Relaxed structures from a DFT study of As on Sc's site in ScAl7N8 (Cm)

They can include metastable forms and reference structures, such as a clean host or a free molecule. Learned potentials proposed many of the starting structures, and made any amorphous part.

A periodic cell (Al28AsN32Sc3, charge +2), relaxed in r2SCAN:
64
Lattice="-5.0116 6.3218 5.4805 5.0116 6.3218 -5.4805 -5.0257 6.3218 -5.484" pbc="T T T"
Al 0.043 11.088 -8.201
N -0.624 9.524 -7.461
Al -2.508 9.5 -7.341
Al -2.457 12.643 -7.304
N -0.532 12.644 -7.289
Al -2.507 15.787 -7.341
As -4.977 6.32 -5.48
N -3.146 6.322 -5.478
Al 0.015 6.322 -5.469
N 1.936 6.321 -5.469
Al -4.96 9.483 -5.5
N -3.027 9.486 -5.474
Sc -0.029 9.5 -5.489
N 2.063 9.46 -5.474
N -2.973 12.643 -5.483
Al -4.959 15.804 -5.5
N -3.026 15.8 -5.474
N -5.544 7.808 -4.61
Al 2.508 7.882 -4.561
N -5.545 17.478 -4.609
N -0.625 7.799 -4.52
Al -2.486 7.927 -4.52
N -5.598 10.913 -4.498
Al -2.473 11.093 -4.528
Al -2.473 14.194 -4.529
N -5.598 14.374 -4.498
N -0.584 11.174 -4.439
Al 0.028 4.77 -2.751
N 1.949 4.761 -2.751
Al 0.029 7.873 -2.751
N 1.949 7.882 -2.752
N -3.081 4.731 -2.728
Al -4.969 7.877 -2.721
N -3.081 7.912 -2.727
Al -4.983 11.03 -2.737
Al 0.055 11.046 -2.705
N -3.064 11.064 -2.709
N -3.064 14.223 -2.709
Al -4.983 14.256 -2.736
N -5.635 9.441 -1.981
N -0.613 6.321 -1.936
Al -7.471 12.643 -1.873
Al -2.441 3.159 -1.821
N -0.522 3.169 -1.827
Al -2.493 6.321 -1.836
Al -2.44 9.484 -1.821
N -0.521 9.474 -1.827
N -5.572 12.643 -1.825
Al -2.547 12.643 -1.803
N -0.553 12.643 -1.711
N -3.007 6.322 0.025
Sc -0.027 6.322 0.017
Sc -5.041 9.464 -0.008
N -2.949 9.505 0.007
Al -4.966 6.321 0.052
Al -2.459 4.709 0.944
Al -2.459 7.934 0.944
Al -2.504 11.083 0.92
N -5.596 7.79 1.041
Al -7.498 11.039 0.96
N -5.637 11.165 0.959
N -3.068 4.75 2.765
Al -4.957 7.919 2.775
N -3.069 7.893 2.765

A periodic cell (Al28AsN32Sc3), relaxed in r2SCAN:
64
Lattice="-5.0116 6.3218 5.4805 5.0116 6.3218 -5.4805 -5.0257 6.3218 -5.484" pbc="T T T"
Al 0.009 11.082 -8.234
N -0.637 9.509 -7.457
Al -2.517 9.473 -7.312
Al -2.447 12.644 -7.273
N -0.526 12.643 -7.273
As -5.005 6.323 -5.484
N 1.802 6.323 -5.452
Al -4.999 9.427 -5.458
Sc -0.004 9.536 -5.491
N 2.059 9.485 -5.475
N -2.979 12.644 -5.456
Al -4.998 15.863 -5.457
Al -0.242 6.323 -5.449
N -3.04 9.458 -5.448
Sc -5.059 12.644 -5.446
N -3.039 15.829 -5.449
N -5.691 7.847 -4.557
N -5.691 17.443 -4.557
Al -2.37 7.897 -4.524
Al 2.415 7.867 -4.547
N -5.607 10.908 -4.507
Al -2.478 11.075 -4.518
Al -2.477 14.213 -4.518
N -5.606 14.38 -4.508
N -0.484 7.928 -4.425
N -0.593 11.185 -4.438
Al -5.003 7.883 -2.753
Al -4.967 11.02 -2.76
Al -4.968 14.27 -2.759
N -3.089 4.741 -2.744
Al 0.06 4.741 -2.682
N 1.956 4.758 -2.683
N -3.089 7.907 -2.743
Al 0.061 7.905 -2.681
N 1.957 7.887 -2.683
N -3.07 11.032 -2.715
Al 0.013 11.089 -2.679
N -3.07 14.257 -2.716
N -5.649 9.458 -1.978
N -5.464 12.645 -1.963
N -0.619 6.323 -1.916
N -0.529 3.148 -1.79
Al -2.443 3.172 -1.818
Al -2.507 6.323 -1.844
Al -7.529 9.494 -1.833
Al -2.442 9.474 -1.817
N -0.528 9.498 -1.79
Al -7.372 12.645 -1.843
Al -2.644 12.645 -1.776
N -0.715 12.645 -1.77
N -3.012 6.324 0.03
Sc -5.017 9.432 -0.011
N -2.954 9.483 0.006
N -7.295 12.644 -0.005
Al -4.97 6.323 0.06
Al -2.596 11.101 0.934
Al -2.465 4.713 0.96
N -5.604 7.782 1.042
Al -2.464 7.934 0.961
Al -7.383 11.069 0.955
N -5.497 11.04 1.055
N -3.087 4.772 2.777
Al -4.999 7.879 2.801
N -3.088 7.874 2.778

A periodic cell (Al28AsN32Sc3, charge -2), relaxed in r2SCAN:
64
Lattice="-5.0116 6.3218 5.4805 5.0116 6.3218 -5.4805 -5.0257 6.3218 -5.484" pbc="T T T"
Al -0.017 11.042 -8.267
N -0.613 9.451 -7.402
Al -2.488 9.483 -7.335
Al -2.445 12.638 -7.285
N -0.53 12.628 -7.266
Al -2.527 15.81 -7.314
As -4.776 6.774 -5.716
Al -0.235 6.31 -5.464
N 1.805 6.299 -5.458
Al -4.963 9.338 -5.511
N -2.974 9.516 -5.459
Sc -0.02 9.532 -5.468
N 2.033 9.478 -5.487
N -2.952 12.655 -5.46
N -3.042 15.818 -5.459
Al -5.029 15.864 -5.426
Al -2.386 7.912 -4.565
N -5.762 7.95 -4.469
Al 2.417 7.852 -4.546
N -5.596 10.886 -4.539
Al -2.454 11.095 -4.521
Al -2.462 14.22 -4.516
N -5.588 14.284 -4.538
N -0.5 7.902 -4.429
N -0.58 11.198 -4.433
N -5.759 17.165 -4.412
N -3.105 4.74 -2.751
Al -5.03 7.872 -2.759
N -3.104 7.903 -2.774
Al -4.977 10.998 -2.787
Al -4.976 14.246 -2.776
Al 0.031 4.755 -2.711
N 1.919 4.764 -2.676
Al 0.039 7.904 -2.684
N 1.926 7.884 -2.676
N -3.084 11.026 -2.735
Al 0.005 11.1 -2.663
N -3.083 14.252 -2.724
N -5.661 9.458 -1.965
N -5.466 12.619 -1.972
Al -2.53 6.317 -1.865
N -0.65 6.331 -1.938
N -0.742 12.642 -1.894
Al -7.368 12.664 -1.886
Al -2.463 3.176 -1.83
N -0.57 3.201 -1.829
Al -2.456 9.472 -1.837
N -0.539 9.489 -1.801
Al -2.62 12.633 -1.782
N -3.021 6.308 0.008
Sc -0.005 6.276 -0.002
Sc -5.034 9.445 -0.002
N -2.989 9.45 -0.041
N -7.313 12.649 -0.045
Al -4.973 6.333 0.066
Al -2.451 4.697 0.937
Al -2.441 7.928 0.914
Al -7.452 11.086 0.931
Al -2.511 11.062 0.931
N -5.59 7.8 1.049
N -5.547 11.058 1.039
N -3.039 7.899 2.712
N -3.083 4.769 2.762
Al -4.965 7.89 2.864

A periodic cell (Al28AsN32Sc3, charge -4), relaxed in r2SCAN:
64
Lattice="-5.0116 6.3218 5.4805 5.0116 6.3218 -5.4805 -5.0257 6.3218 -5.484" pbc="T T T"
Al -0.025 11.057 -8.251
Al -2.495 9.491 -7.354
N -0.626 9.472 -7.384
Al -2.441 12.644 -7.288
N -0.528 12.643 -7.258
N -2.227 6.321 -5.472
Al -0.255 6.321 -5.451
N 1.767 6.322 -5.454
Al -5.001 9.321 -5.457
N -3.007 9.482 -5.473
Sc -0.015 9.523 -5.455
N 2.021 9.479 -5.548
N -2.933 12.643 -5.463
N -3.008 15.805 -5.473
Al -5.001 15.963 -5.456
Al -2.432 7.892 -4.552
N -5.573 10.952 -4.583
N -5.573 14.333 -4.583
Al 2.476 7.876 -4.548
Al -2.456 11.077 -4.516
Al -2.456 14.21 -4.516
N -0.522 7.915 -4.41
N -5.81 8.135 -4.356
N -0.576 11.178 -4.439
N -5.808 17.153 -4.358
N -3.104 4.733 -2.755
Al -5.037 7.908 -2.77
N -3.104 7.91 -2.755
Al -5.037 11.019 -2.796
N -3.15 11.018 -2.76
Al -5.037 14.268 -2.796
N -3.15 14.269 -2.76
Al 0.026 4.729 -2.68
N 1.902 4.78 -2.661
Al 0.025 7.914 -2.68
N 1.901 7.864 -2.66
Al 0.069 11.154 -2.606
N -5.52 12.643 -1.984
N -0.911 12.643 -2.023
Al -2.462 3.142 -1.856
Al -2.538 6.321 -1.872
N -0.664 6.321 -1.942
Al -7.507 9.474 -1.874
N -5.638 9.493 -1.903
Al -2.462 9.501 -1.856
Al -7.51 12.643 -1.892
N -0.551 3.14 -1.812
N -0.55 9.503 -1.812
Al -2.701 12.643 -1.802
As -9.495 12.643 -0.556
N -2.99 9.485 -0.068
N -3.021 6.321 -0.012
Sc 0.02 6.321 -0.021
Sc -5.026 9.442 0.026
Al -4.975 6.321 0.071
Al -2.418 4.676 0.868
Al -2.418 7.967 0.868
Al -7.443 11.073 0.929
Al -2.534 11.089 0.932
N -5.587 7.787 1.042
N -5.533 11.049 1.071
N -3.007 4.675 2.629
N -3.007 7.968 2.629
Al -4.942 7.81 2.874

A periodic cell (Al28AsN32Sc3, charge -3, atomic moments summing to 0.6 μB), relaxed in r2SCAN:
64
Lattice="-5.0116 6.3218 5.4805 5.0116 6.3218 -5.4805 -5.0257 6.3218 -5.484" pbc="T T T"
Al -0.003 11.064 -8.296
N -0.612 9.461 -7.435
Al -2.483 9.495 -7.347
Al -2.448 12.646 -7.294
N -0.533 12.632 -7.276
Al -2.527 15.805 -7.323
Al -4.94 9.323 -5.483
Sc -0.08 9.507 -5.482
N 1.98 9.482 -5.499
N -2.931 9.566 -5.478
Sc -5.022 12.598 -5.48
N -2.944 12.667 -5.462
N -3.047 15.816 -5.463
As -4.567 6.833 -5.355
Al -5.033 15.863 -5.442
Al -2.481 7.877 -4.586
Al 2.38 7.861 -4.55
N -5.597 14.287 -4.55
N -5.601 10.89 -4.548
Al -2.432 11.114 -4.517
N -0.562 11.189 -4.461
Al -2.454 14.225 -4.518
N -0.551 7.873 -4.432
N -5.846 8.036 -4.415
N -5.773 17.15 -4.428
Al -5.011 7.876 -2.77
Al -4.978 11 -2.795
Al -4.97 14.253 -2.793
N -3.088 4.736 -2.743
Al 0.031 4.733 -2.694
N 1.917 4.771 -2.685
N -3.077 7.93 -2.711
Al 0.006 7.895 -2.692
N 1.89 7.882 -2.672
N -3.089 11.025 -2.739
Al 0.009 11.116 -2.673
N -3.083 14.26 -2.733
N -5.661 9.47 -1.951
N -5.463 12.628 -2.011
N -0.746 12.622 -1.976
Al -2.526 6.324 -1.856
N -0.648 6.313 -1.926
Al -7.375 12.642 -1.915
Al -2.463 3.165 -1.819
N -0.556 3.162 -1.806
Al -2.445 9.489 -1.826
N -0.535 9.493 -1.81
Al -2.571 12.636 -1.791
N -7.266 12.586 -0.102
N -3.02 6.308 0.012
Sc -5.028 9.449 -0.002
N -2.989 9.459 -0.031
Al -5.261 12.619 0.001
N -3.224 12.624 0.009
Al -4.971 6.33 0.054
Al -2.462 4.68 0.922
Al -2.45 7.932 0.917
Al -7.449 11.078 0.932
Al -2.518 11.075 0.922
N -5.585 7.804 1.029
N -5.543 11.047 1.059
N -3.078 4.75 2.739
N -3.049 7.896 2.722
Al -4.979 7.841 2.868

A periodic cell (Al28AsN32Sc3, charge -1, atomic moments summing to 0.6 μB), relaxed in r2SCAN:
64
Lattice="-5.0116 6.3218 5.4805 5.0116 6.3218 -5.4805 -5.0257 6.3218 -5.484" pbc="T T T"
Al -0.007 11.094 -8.226
N -0.641 9.514 -7.441
Al -2.521 9.483 -7.301
Al -2.444 12.654 -7.27
N -0.527 12.656 -7.26
As -4.868 18.668 -5.646
N -2.304 6.344 -5.484
Sc 0 9.533 -5.479
N 2.057 9.5 -5.483
Sc -5.045 12.664 -5.454
Al -4.982 15.897 -5.47
Al -0.237 6.341 -5.441
N 1.806 6.34 -5.446
Al -5.008 9.418 -5.432
N -3.035 9.478 -5.445
N -2.966 12.648 -5.449
N -3.01 15.812 -5.446
Al -2.401 7.912 -4.518
Al 2.501 7.88 -4.545
N -5.679 7.965 -4.488
N -5.597 10.952 -4.511
Al -2.469 11.079 -4.509
Al -2.467 14.213 -4.511
N -5.604 14.388 -4.513
N -5.734 17.379 -4.498
N -0.508 7.931 -4.42
N -0.584 11.179 -4.433
Al -5.009 7.903 -2.77
Al -4.973 11.034 -2.756
Al -4.976 14.284 -2.762
N -3.097 4.747 -2.747
Al 0.05 4.746 -2.675
N 1.94 4.766 -2.67
N -3.089 7.916 -2.729
Al 0.055 7.903 -2.688
N 1.948 7.89 -2.68
N -3.079 11.039 -2.711
Al 0.03 11.088 -2.652
N -3.081 14.269 -2.717
N -5.469 12.661 -1.951
N -0.63 6.325 -1.917
N -5.639 9.485 -1.948
Al -2.445 3.178 -1.817
N -0.531 3.156 -1.79
Al -2.516 6.334 -1.844
Al -7.516 9.494 -1.836
Al -2.45 9.479 -1.811
N -0.543 9.48 -1.798
Al -7.376 12.642 -1.848
Al -2.64 12.657 -1.773
N -0.742 12.65 -1.849
N -3.016 6.333 0.029
Sc -5.026 9.441 0.003
N -2.968 9.49 0.011
Al -4.971 6.323 0.068
Al -2.451 4.721 0.948
Al -7.394 11.075 0.947
Al -2.599 11.112 0.946
N -5.599 7.785 1.048
Al -2.461 7.943 0.959
N -5.508 11.062 1.06
N -3.062 4.766 2.755
Al -5.006 7.88 2.812
N -3.088 7.881 2.781

A periodic cell (Al28AsN32Sc3, charge +1, atomic moments summing to 0.8 μB), relaxed in r2SCAN:
64
Lattice="-5.0116 6.3218 5.4805 5.0116 6.3218 -5.4805 -5.0257 6.3218 -5.484" pbc="T T T"
Al 0.035 11.066 -8.186
N -0.632 9.503 -7.425
Al -2.515 9.489 -7.318
Al -2.451 12.645 -7.29
N -0.53 12.645 -7.285
As -4.991 6.323 -5.485
N -2.983 6.323 -5.458
N 1.961 6.323 -5.455
Al -4.976 9.483 -5.464
N -3.033 9.48 -5.456
Sc -0.011 9.488 -5.477
N 2.07 9.471 -5.464
Sc -5.04 12.645 -5.458
N -2.965 12.645 -5.469
Al -4.976 15.807 -5.465
N -3.033 15.81 -5.455
Al 0.025 6.323 -5.446
N -0.592 7.808 -4.489
N -5.578 7.913 -4.519
Al -2.463 7.913 -4.508
Al 2.525 7.898 -4.532
N -5.602 10.942 -4.484
Al -2.472 11.084 -4.522
N -0.586 11.16 -4.469
Al -2.472 14.205 -4.522
N -5.603 14.348 -4.485
N -5.578 17.376 -4.519
N -3.079 4.731 -2.711
Al 0.033 4.765 -2.723
N 1.945 4.759 -2.719
Al -4.976 7.902 -2.705
N -3.079 7.915 -2.711
Al 0.032 7.88 -2.723
N 1.945 7.886 -2.719
Al -4.988 11.037 -2.724
N -3.078 11.052 -2.708
Al 0.039 11.062 -2.722
N -3.078 14.237 -2.708
Al -4.988 14.253 -2.724
N -0.616 6.323 -1.918
N -5.644 9.464 -1.944
N -0.624 12.645 -1.888
Al -2.438 3.159 -1.811
N -0.521 3.162 -1.811
Al -2.499 6.323 -1.825
Al -7.527 9.478 -1.837
Al -2.439 9.486 -1.811
N -0.521 9.484 -1.812
Al -7.453 12.645 -1.839
N -5.546 12.645 -1.813
Al -2.544 12.645 -1.818
Al -4.975 6.323 0.047
N -3.018 6.323 0.033
Sc -5.023 9.479 0.004
N -2.943 9.497 0.016
Al -2.487 11.069 0.949
Al -2.461 4.719 0.958
N -5.597 7.808 1.011
Al -2.461 7.927 0.958
Al -7.474 11.055 0.972
N -5.604 11.16 0.991
N -3.074 4.758 2.775
Al -4.973 7.905 2.759
N -3.073 7.888 2.775

A periodic cell (Al28AsN32Sc3, charge -2), relaxed in r2SCAN:
64
Lattice="-5.0116 6.3218 5.4805 5.0116 6.3218 -5.4805 -5.0257 6.3218 -5.484" pbc="T T T"
Al 0.04 11.132 -8.284
N -0.646 9.515 -7.482
Al -2.522 9.475 -7.343
Al -2.454 12.643 -7.291
N -0.554 12.644 -7.264
Al -5.019 9.407 -5.489
N -3.052 9.446 -5.47
Sc -0.009 9.505 -5.538
N 2.045 9.481 -5.497
N -2.983 12.644 -5.468
N -3.053 15.842 -5.47
Al -5.02 15.879 -5.488
As -4.75 6.316 -4.984
Al 2.432 7.86 -4.58
N -5.624 10.915 -4.551
N -5.624 14.369 -4.55
Al -2.389 7.88 -4.523
N -5.738 7.961 -4.521
Al -2.472 11.067 -4.535
N -0.593 11.14 -4.528
Al -2.473 14.221 -4.534
N -5.743 17.321 -4.518
N -0.502 7.908 -4.443
Al -4.971 7.832 -2.804
Al -4.992 11.01 -2.795
N -3.11 11.01 -2.751
Al -4.992 14.277 -2.795
N -3.111 14.276 -2.751
N -3.043 4.711 -2.711
Al 0.044 4.734 -2.703
N 1.932 4.763 -2.705
N -3.043 7.932 -2.714
Al 0.045 7.909 -2.703
N 1.934 7.88 -2.705
Al -0.014 11.134 -2.716
N -0.784 12.644 -2.11
N -5.658 9.449 -2.003
N -5.499 12.643 -2.01
Al -2.503 6.322 -1.851
N -0.618 6.322 -1.929
Al -7.533 9.49 -1.863
Al -7.425 12.644 -1.876
Al -2.435 3.143 -1.828
N -0.526 3.136 -1.826
Al -2.435 9.499 -1.829
N -0.526 9.506 -1.825
Al -2.562 12.643 -1.847
Sc -5.023 9.461 -0.058
N -7.288 12.645 -0.052
Al -4.999 6.322 0.036
N -3.031 6.321 0.012
Sc -0.031 6.321 0.021
N -2.97 9.482 -0.018
Al -5.252 12.644 -0.012
N -3.211 12.643 -0.023
Al -2.48 4.707 0.929
Al -2.48 7.936 0.929
Al -2.582 11.103 0.9
N -5.605 7.825 0.952
Al -7.403 11.088 0.959
N -5.514 11.059 1.037
N -3.093 4.758 2.736
N -3.093 7.885 2.735
Al -5.025 7.831 2.763

A periodic cell (Al28AsN32Sc3, charge -3, atomic moments summing to 0.6 μB), relaxed in r2SCAN:
64
Lattice="-5.0116 6.3218 5.4805 5.0116 6.3218 -5.4805 -5.0257 6.3218 -5.484" pbc="T T T"
Al -0.008 11.058 -8.227
N -0.621 9.473 -7.375
Al -2.492 9.49 -7.322
Al -2.429 12.648 -7.269
N -0.517 12.642 -7.242
Al -4.98 9.318 -5.461
Sc 0.01 9.52 -5.451
N 2.057 9.474 -5.493
Sc -5.011 12.626 -5.471
N -2.282 6.339 -5.442
Al -0.248 6.325 -5.428
N 1.795 6.32 -5.444
N -3 9.486 -5.447
N -2.935 12.651 -5.446
N -3.015 15.823 -5.447
Al -5 15.941 -5.423
Al -2.398 7.916 -4.516
Al 2.503 7.858 -4.534
N -5.581 10.92 -4.544
Al -2.455 11.081 -4.507
Al -2.458 14.221 -4.502
N -5.575 14.327 -4.549
N -0.502 7.919 -4.395
N -5.724 8.007 -4.405
N -0.573 11.176 -4.443
N -5.757 17.203 -4.363
Al -5.014 7.892 -2.75
Al -5.011 11.015 -2.773
Al -5.015 14.269 -2.77
N -3.09 4.738 -2.722
Al 0.043 4.743 -2.674
N 1.924 4.778 -2.651
N -3.087 7.919 -2.726
Al 0.049 7.915 -2.663
N 1.933 7.88 -2.658
N -3.125 11.022 -2.734
N -3.128 14.272 -2.729
Al 0.038 11.121 -2.64
N -0.865 12.651 -2.046
N -0.638 6.329 -1.919
N -5.644 9.479 -1.922
N -5.507 12.641 -1.946
Al -2.452 3.157 -1.823
N -0.549 3.166 -1.805
Al -2.516 6.327 -1.848
Al -7.515 9.488 -1.834
Al -2.446 9.498 -1.824
N -0.534 9.505 -1.789
Al -2.675 12.645 -1.791
Al -7.466 12.666 -1.842
N -3.011 6.321 0.013
Sc -5.012 9.458 0.019
N -2.97 9.487 -0.03
Al -4.969 6.331 0.08
Al -2.427 4.695 0.918
Al -2.421 7.956 0.902
N -5.584 7.808 1.038
Al -7.432 11.081 0.961
Al -2.508 11.092 0.951
N -5.529 11.057 1.076
N -3.037 4.728 2.707
N -3.013 7.945 2.676
Al -4.951 7.865 2.855
As -4.577 6.426 4.932

A periodic cell (Al56AsN64Sc7, charge +2), relaxed in r2SCAN:
128
Lattice="-10.0372 -6.3218 -0.0035 10.0372 -6.3218 0.0035 0.0141 -6.3218 10.9645" pbc="T T T"
Sc -5.017 -9.475 0.001
N -2.929 -9.503 0.008
N 1.976 -9.494 0.013
As -9.997 -6.322 0.003
N -8.163 -6.322 0.002
Al -4.956 -6.322 0.027
N -3.012 -6.322 0.02
Sc -0.018 -6.322 0.011
N 2.054 -6.322 0
Al 5.001 -6.322 0.026
N 6.949 -6.322 0.02
Sc -5.017 -3.168 0.001
N -2.928 -3.14 0.008
N 1.976 -3.15 0.013
N -0.53 -11.156 0.878
Al -2.52 -11.085 0.928
Al -2.456 -7.928 0.95
Al 7.518 -7.881 0.932
Al -2.455 -4.715 0.95
N -0.53 -1.489 0.879
Al 2.541 -11.042 0.968
N -0.572 -8.045 0.982
Al -7.496 -7.924 0.965
Al 2.543 -7.887 0.95
N -5.637 -7.787 0.972
N 4.425 -7.821 0.987
N -5.637 -4.856 0.971
Al 2.543 -4.757 0.95
N 4.425 -4.823 0.986
N -0.572 -4.599 0.982
N -3.068 -11.084 2.739
N -8.105 -7.912 2.749
Al -4.994 -7.88 2.743
N -3.084 -7.89 2.746
Al 0.039 -7.929 2.746
Al 5.044 -7.884 2.748
N 6.969 -7.882 2.742
Al -4.994 -4.763 2.742
N -3.084 -4.754 2.746
Al 5.044 -4.76 2.748
Al 0.04 -4.715 2.746
Al 0.047 -14.208 2.767
Al 0.046 -11.079 2.767
N 1.932 -11.054 2.753
N 1.94 -7.919 2.759
N 1.94 -4.725 2.759
N -0.63 -9.515 3.497
N -5.645 -6.322 3.54
N 4.396 -6.322 3.545
N -0.63 -3.129 3.497
Al -2.519 -9.486 3.629
Al 7.519 -9.48 3.632
Al 2.511 -6.322 3.643
Al -2.446 -12.644 3.664
N -0.525 -12.644 3.659
Al 2.519 -12.644 3.65
Al -7.456 -9.488 3.664
N -5.537 -9.481 3.659
Al 2.581 -9.477 3.667
N 4.5 -9.485 3.662
Al -2.442 -6.322 3.654
N -0.519 -6.322 3.663
N -2.948 -12.644 5.481
Al 0.045 -12.644 5.517
N 1.994 -12.644 5.497
Sc 5.017 -12.644 5.483
N -7.992 -9.483 5.479
Al -4.972 -9.481 5.51
N -3.009 -9.478 5.495
Sc -0.031 -9.467 5.471
N 2.045 -9.482 5.482
Al 5.066 -9.485 5.513
N 7.029 -9.487 5.498
N -2.944 -6.322 5.479
Al 0.047 -6.322 5.523
N 1.993 -6.322 5.503
Sc 5.013 -6.322 5.484
Sc -0.031 -3.178 5.471
Al -2.46 -14.208 6.427
Al 2.557 -14.242 6.426
Al -2.46 -11.079 6.427
Al 7.573 -11.086 6.437
Al -7.48 -11.044 6.418
Al 2.557 -11.045 6.426
Al -2.464 -7.879 6.433
Al 2.558 -7.921 6.421
N -0.572 -14.139 6.465
N -0.572 -11.148 6.465
N -5.598 -10.966 6.474
N 4.445 -10.967 6.474
N -5.592 -7.999 6.471
N 4.44 -7.999 6.477
N -0.576 -7.786 6.524
N -0.576 -4.857 6.524
Al -4.981 -14.245 8.231
N -3.072 -14.237 8.243
Al 0.047 -14.201 8.223
N 1.95 -14.214 8.24
N -8.087 -11.079 8.247
N -3.072 -11.051 8.243
Al 0.047 -11.087 8.223
N 1.95 -11.074 8.239
Al -4.982 -11.042 8.231
Al 5.057 -11.049 8.232
Al -4.98 -7.917 8.229
N 6.985 -11.062 8.257
Al -9.973 -11.047 8.25
N -3.052 -7.904 8.253
Al 0.064 -7.919 8.253
N 1.95 -7.887 8.25
N -0.606 -12.644 9.036
N -5.626 -9.479 9.036
N 4.411 -9.486 9.039
Al -2.431 -15.801 9.138
N -0.513 -15.804 9.144
Al 2.534 -15.796 9.121
Al -7.451 -12.644 9.097
Al -2.49 -12.644 9.12
Al 2.584 -12.644 9.136
N 4.501 -12.644 9.142
Al -2.431 -9.486 9.138
N -0.513 -9.483 9.143
Al 2.534 -9.492 9.121
N -5.556 -12.644 9.167
Al 7.482 -12.644 9.168
N -0.548 -6.322 9.254
Al 0.066 -15.806 10.95
Al 0.066 -9.482 10.95

A periodic cell (Al56AsN64Sc7), relaxed in r2SCAN:
128
Lattice="-10.0372 -6.3218 -0.0035 10.0372 -6.3218 0.0035 0.0141 -6.3218 10.9645" pbc="T T T"
Al 0.008 -9.52 0.014
N 1.954 -9.512 0.021
Al -5.225 -6.322 0.022
N -3.063 -6.322 0.019
Sc -0.07 -6.322 0.009
N 2.013 -6.322 0.002
Al 4.956 -6.322 0.038
N 6.877 -6.322 0.022
Al 0.008 -3.124 0.015
N 1.954 -3.132 0.022
Al -2.543 -11.091 0.931
N -0.643 -11.122 0.911
Al 2.656 -11.068 0.945
Al -7.381 -7.898 0.941
Al -2.518 -7.915 0.94
Al 2.504 -7.899 0.946
Al 7.494 -7.874 0.934
Al -2.518 -4.729 0.94
Al 2.504 -4.745 0.946
N -0.643 -1.522 0.911
N -0.608 -8.041 0.984
N -5.49 -7.912 1.037
N 4.382 -7.811 1.001
N 4.381 -4.833 1
N -5.49 -4.731 1.036
N -0.608 -4.603 0.985
Al 0.031 -11.083 2.722
N 1.934 -11.059 2.725
Al -10.005 -7.883 2.719
N -8.103 -7.907 2.722
Al 0.012 -7.934 2.742
Al 0.012 -4.71 2.742
N -3.107 -11.084 2.751
Al -4.951 -7.899 2.777
N -3.053 -7.891 2.783
N 1.916 -7.922 2.762
Al 5.014 -7.886 2.755
N 6.93 -7.883 2.755
N -3.053 -4.753 2.783
Al 5.013 -4.758 2.754
Al -4.95 -4.744 2.777
N 1.916 -4.722 2.762
N -0.628 -9.524 3.51
N -5.64 -6.322 3.538
N -0.628 -3.12 3.511
Al 2.516 -12.644 3.624
Al -2.513 -9.497 3.634
Al 7.525 -9.469 3.638
Al 2.483 -6.322 3.644
N 4.368 -6.322 3.555
Al -2.457 -12.644 3.655
N -0.536 -12.644 3.653
Al -7.473 -9.476 3.653
N -5.553 -9.484 3.679
Al 2.564 -9.49 3.656
N 4.484 -9.482 3.682
Al -2.435 -6.322 3.674
N -0.52 -6.322 3.672
N -2.957 -12.643 5.48
Al 0.036 -12.643 5.501
N 1.985 -12.644 5.485
Sc 4.998 -12.643 5.484
N -8.003 -9.484 5.476
Al -4.987 -9.48 5.508
N -3.021 -9.479 5.497
Sc -0.036 -9.468 5.474
N 2.035 -9.482 5.479
Al 5.05 -9.485 5.511
N 7.017 -9.486 5.5
Sc 10.002 -9.497 5.478
N -2.963 -6.322 5.493
Al 0.031 -6.322 5.529
N 1.976 -6.322 5.505
Sc 5.002 -6.322 5.488
Al -2.46 -14.208 6.424
Al 2.533 -14.242 6.425
Al -2.46 -11.079 6.424
Al 7.556 -11.084 6.446
Al -7.495 -11.046 6.428
Al 2.533 -11.045 6.425
Al -2.481 -7.881 6.443
Al 2.542 -7.919 6.432
N -0.575 -14.134 6.461
N -0.575 -11.152 6.461
N -5.611 -10.957 6.454
N 4.419 -10.969 6.467
N -5.618 -7.996 6.464
N 4.426 -8.008 6.457
N -0.595 -7.791 6.516
N -0.595 -4.851 6.516
N -3.056 -14.26 8.227
Al 0.018 -14.206 8.232
N 1.925 -14.218 8.24
N -8.109 -11.1 8.248
Al 0.018 -11.08 8.232
N 1.925 -11.069 8.24
N 6.929 -11.054 8.249
Al -4.96 -11.031 8.2
N -3.056 -11.027 8.228
Al 5.015 -11.041 8.229
Al -5.022 -7.924 8.226
N -3.108 -7.911 8.246
Al 5.077 -7.934 8.203
Al -10.008 -11.09 8.266
Al 0.029 -7.875 8.269
N 1.928 -7.866 8.251
N -5.441 -12.643 9.023
N -0.643 -12.643 9.028
N -5.662 -9.494 9.015
N 4.375 -9.471 9.019
Al -2.437 -15.815 9.137
N -0.524 -15.816 9.145
Al 2.496 -15.82 9.129
Al -7.353 -12.644 9.118
Al -2.553 -12.643 9.137
Al 2.542 -12.644 9.141
N 4.459 -12.643 9.142
Al -2.437 -9.472 9.137
N -0.524 -9.47 9.145
Al 2.497 -9.467 9.129
Al 7.432 -12.643 9.165
N -0.7 -6.322 9.182
Sc 5.043 -15.766 10.946
As -9.959 -12.644 10.941
Sc 5.043 -9.521 10.946
N -2.929 -15.832 10.961
N -7.281 -12.644 10.953
N -2.929 -9.456 10.961
